Relaxed structures from a DFT study of interstitial F in amorphous Ga-Zn oxide (Ga:Zn = 1:5)

They can include metastable forms and reference structures, such as a clean host or a free molecule. Learned potentials proposed many of the starting structures, and made any amorphous part.

A periodic cell (FGa12O78Zn60, charge -1), relaxed in r2SCAN:
151
Lattice="12.4306 0 0 0 12.4306 0 0 0 12.4306" pbc="T T T"
O 6.325 6.366 0.066
O 4.719 3.16 0.192
Zn 5.814 1.643 0.75
Zn 4.992 5.1 0.668
Ga 7.621 7.496 0.706
O 9.174 6.537 0.788
Zn 0.358 1.498 0.879
Zn 3.132 2.347 0.915
O 5.526 10.38 0.883
Ga 3.923 11.273 1.002
Zn 10.082 2.948 1.066
Zn 0.504 7.164 1.084
O 0.87 9.089 1.164
Zn 10.125 11.978 1.348
O 4.191 0.662 1.408
O 9.979 9.948 1.572
O 11.971 12.422 1.772
O 1.598 2.67 1.992
O 3.841 7.899 1.972
O 11.225 4.215 2.202
Zn 10.342 6.015 2.219
O 7.292 8.42 2.27
Zn 11.695 9.432 2.253
Zn 0.739 4.36 2.388
Zn 5.362 9.07 2.358
O 8.457 12.017 2.399
O 4.62 4.964 2.501
O 1.679 6.035 2.464
Zn 2.317 9.076 2.506
O 8.951 2.668 2.637
O 11.624 7.406 2.601
O 3.164 10.813 2.601
O 6.22 1.898 2.706
Zn 8.419 10.093 2.808
Ga 3.513 6.386 2.911
Ga 7.929 1.186 3.061
Zn 4.768 0.658 3.217
Zn 5.539 3.592 3.474
Ga 12.329 12.375 3.573
O 9.105 5.973 3.752
Zn 2.048 2.341 3.927
Zn 11.195 3.055 3.916
Zn 8.591 4.102 3.879
Zn 7.943 7.487 3.859
O 12.014 10.543 3.943
Zn 0.469 6.945 3.96
O 1.524 0.538 4.209
O 11.074 1.161 4.192
O 5.318 9.623 4.201
O 1.748 8.331 4.306
O 0.658 3.681 4.37
O 3.866 3.007 4.5
Zn 3.836 10.784 4.491
O 8.79 9.135 4.609
O 3.999 6.531 4.714
O 6.9 3.975 4.835
O 7.873 0.893 4.908
Zn 10.465 9.898 4.944
O 4.963 0.099 4.98
O 10.098 3.916 5.341
Zn 5.221 8.13 5.32
Zn 10.192 5.879 5.385
Zn 0.878 9.677 5.449
Zn 9.798 0.859 5.508
Zn 3.946 4.712 5.486
O 6.93 7.216 5.532
O 12.172 6.175 5.634
O 2.485 10.762 5.858
Ga 6.576 0.161 5.991
Zn 4.443 1.869 5.952
Ga 0.679 4.55 5.971
Zn 2.613 7.254 5.973
F 9.653 11.408 6.013
Zn 1.66 0.088 6.11
Zn 6.628 5.45 6.114
Zn 7.76 2.943 6.404
O 2.311 5.237 6.42
Zn 8.312 8.278 6.495
O 11.601 9.473 6.479
O 2.87 1.44 6.907
O 6.168 1.83 6.897
O 9.767 7.014 6.905
O 12.368 0.027 6.975
O 9.322 1.901 7.059
Zn 11.707 7.661 7.114
O 4.391 8.272 7.075
Zn 10.535 3.397 7.24
O 4.964 4.816 7.239
O 1.578 8.338 7.182
O 0.138 3.482 7.388
Zn 3.07 9.706 7.375
O 6.618 11.44 7.374
O 7.884 4.691 7.481
Zn 11.2 11.06 7.548
Zn 0.078 1.502 8.14
Zn 3.259 4.91 8.186
Zn 9.38 5.725 8.347
O 7.604 8.803 8.264
Zn 5.654 8.198 8.452
Zn 8.067 10.683 8.462
Zn 9.557 0.836 8.64
Ga 3.276 1.445 8.655
Zn 6.382 4.947 8.708
Zn 6.343 1.853 8.849
O 9.793 11.351 8.785
Zn 0.081 4.949 8.906
O 12.016 6.976 8.926
O 3.617 10.69 8.915
Zn 5.368 11.51 8.911
O 10.568 4.337 8.952
Zn 1.487 7.71 8.988
O 1.967 5.826 9.194
O 4.79 0.861 9.409
O 1.608 1.081 9.407
O 11.156 1.501 9.548
O 3.161 3.217 9.466
O 6.335 6.686 9.515
O 8.014 1.289 9.726
O 6.269 3.514 9.996
Zn 7.946 7.84 9.953
O 9.499 6.664 10.174
O 6.87 11.139 10.268
Ga 1.618 2.644 10.474
O 1.834 8.768 10.545
O 4.94 8.78 10.522
Ga 3.356 9.75 10.485
Zn 10.94 3.149 10.633
O 0.437 3.959 10.638
Ga 11.299 7.266 10.601
Zn 4.511 3.75 10.781
Zn 11.126 0.203 11.052
Zn 7.749 2.811 11.073
Zn 1.802 5.707 11.129
Zn 5.074 6.905 11.054
Zn 1.826 12.292 11.059
Ga 7.905 12.429 11.108
O 11.125 8.922 11.247
O 0.165 11.487 11.257
O 3.738 5.519 11.5
Zn 6.227 9.872 11.623
Zn 9.119 5.516 11.654
O 7.881 8.744 11.731
Zn 0.461 9.673 11.725
O 9.291 3.692 11.752
O 0.122 6.454 11.785
O 3.186 11.103 11.757
O 9.48 11.746 11.81
O 1.922 1.638 11.977
Zn 9.623 9.734 12.063
O 7.38 1.296 12.295
O 11.19 1.906 12.303

A periodic cell (FGa12O78Zn60, charge -1), relaxed in HSE06:
151
Lattice="12.4306 0 0 0 12.4306 0 0 0 12.4306" pbc="T T T"
O 6.327 6.364 0.075
O 4.713 3.161 0.2
Zn 5.819 1.656 0.75
Zn 4.979 5.105 0.674
Ga 7.618 7.495 0.71
O 9.159 6.528 0.792
Zn 0.354 1.495 0.884
Zn 3.134 2.317 0.914
O 5.525 10.374 0.881
Ga 3.931 11.267 0.996
Zn 10.081 2.967 1.058
Zn 0.505 7.174 1.078
O 0.868 9.094 1.16
O 4.206 0.65 1.402
Zn 10.115 11.973 1.352
O 9.977 9.949 1.572
O 11.958 0 1.785
O 1.603 2.667 1.992
O 3.835 7.894 1.976
O 11.225 4.218 2.203
Zn 10.339 6.021 2.219
O 7.289 8.416 2.268
Zn 11.697 9.438 2.253
Zn 0.741 4.353 2.387
Zn 5.355 9.068 2.36
O 8.451 12.022 2.407
O 4.622 4.976 2.507
O 1.679 6.031 2.459
Zn 2.318 9.08 2.499
O 8.95 2.669 2.635
O 11.625 7.408 2.589
O 3.179 10.812 2.595
O 6.228 1.899 2.703
Zn 8.419 10.09 2.808
Ga 3.507 6.388 2.916
Ga 7.935 1.192 3.063
Zn 4.803 0.642 3.204
Zn 5.534 3.592 3.475
Ga 12.321 12.376 3.579
O 9.106 5.977 3.749
Zn 2.04 2.342 3.926
Zn 11.196 3.057 3.921
Zn 8.593 4.108 3.876
Zn 0.47 6.947 3.944
Zn 7.945 7.495 3.862
O 12.01 10.545 3.944
O 1.51 0.542 4.215
O 11.075 1.163 4.201
O 5.313 9.61 4.203
O 1.743 8.33 4.304
O 0.657 3.686 4.37
O 3.867 3.011 4.505
Zn 3.839 10.778 4.491
O 8.799 9.138 4.606
O 3.988 6.529 4.714
O 6.902 3.978 4.829
O 7.867 0.889 4.904
O 4.976 0.095 4.973
Zn 10.471 9.903 4.96
O 10.095 3.919 5.339
Zn 5.22 8.12 5.326
Zn 10.194 5.878 5.377
Zn 9.787 0.858 5.505
Zn 3.932 4.716 5.492
O 6.931 7.212 5.531
Zn 0.885 9.671 5.458
O 12.172 6.176 5.624
Zn 4.442 1.853 5.94
O 2.489 10.762 5.86
Ga 6.577 0.166 5.994
Ga 0.672 4.553 5.966
Zn 2.605 7.256 5.973
F 9.657 11.411 6.014
Zn 1.666 0.087 6.111
Zn 6.632 5.445 6.112
Zn 7.757 2.948 6.407
O 2.298 5.238 6.42
Zn 8.309 8.268 6.496
O 11.605 9.468 6.488
O 2.879 1.441 6.913
O 6.169 1.831 6.894
O 9.765 7.005 6.901
O 12.385 0.018 6.996
O 9.324 1.905 7.055
Zn 11.694 7.654 7.113
O 4.398 8.274 7.08
Zn 10.537 3.395 7.237
O 4.957 4.826 7.237
O 1.587 8.347 7.184
O 0.136 3.486 7.378
Zn 3.08 9.708 7.374
O 6.616 11.453 7.378
O 7.879 4.694 7.485
Zn 11.213 11.053 7.562
Zn 0.083 1.495 8.15
Zn 3.242 4.9 8.18
O 7.608 8.805 8.267
Zn 9.382 5.725 8.35
Zn 5.657 8.199 8.461
Zn 8.058 10.687 8.466
Zn 9.556 0.841 8.639
Ga 3.276 1.456 8.655
Zn 6.373 4.947 8.704
Zn 6.34 1.853 8.85
O 9.787 11.356 8.774
O 10.572 4.339 8.945
Zn 0.079 4.946 8.907
O 12.01 6.979 8.924
O 3.63 10.678 8.922
Zn 5.367 11.52 8.918
Zn 1.476 7.71 8.983
O 1.962 5.829 9.19
O 4.785 0.869 9.403
O 1.618 1.088 9.411
O 11.154 1.503 9.548
O 3.16 3.218 9.474
O 6.338 6.685 9.517
O 8.011 1.283 9.723
O 6.269 3.516 9.992
Zn 7.947 7.839 9.955
O 9.503 6.663 10.178
O 6.868 11.143 10.277
Ga 1.622 2.641 10.479
O 1.836 8.775 10.533
O 4.937 8.775 10.531
Ga 3.359 9.746 10.487
Zn 10.946 3.149 10.633
O 0.448 3.954 10.636
Ga 11.3 7.269 10.597
Zn 4.517 3.744 10.79
Ga 7.907 -0.001 11.106
Zn 11.129 0.209 11.059
Zn 7.753 2.802 11.064
Zn 1.801 5.705 11.118
Zn 5.085 6.901 11.06
Zn 1.83 12.29 11.06
O 11.123 8.921 11.237
O 0.169 11.494 11.258
O 3.741 5.516 11.498
Zn 6.229 9.866 11.623
O 9.289 3.696 11.74
Zn 9.111 5.52 11.657
O 7.882 8.738 11.736
Zn 0.46 9.674 11.712
O 0.12 6.459 11.778
O 3.188 11.095 11.758
O 9.477 11.75 11.808
O 1.919 1.635 11.976
Zn 9.627 9.734 12.064
O 7.371 1.293 12.281
O 11.193 1.912 12.307
